Relaxed surfaces of ZrSTa4 (P4/nmm)

Miller indices refer to the conventional cell with roughly a = 3.4 Å, c = 19.4 Å. A slab's termination, or an adsorbate's site, needn't be the most stable one. Unless it was free, the lattice is the bulk crystal's, which may come from another functional.

A (001) slab (2 S, 8 Ta and 2 Zr atoms), relaxed in r2SCAN:
12
Lattice="3.4361 0 0 0 3.4361 0 0 0 31.2356" pbc="T T F"
S 0.859 0.859 7.457
Zr 2.577 2.577 8.34
Ta 0.859 0.859 10.172
Ta 2.577 2.577 11.693
Ta 0.859 0.859 13.281
Ta 2.577 2.577 14.846
Ta 0.859 0.859 16.389
Ta 2.577 2.577 17.955
Ta 0.859 0.859 19.543
Ta 2.577 2.577 21.063
Zr 0.859 0.859 22.896
S 2.577 2.577 23.779
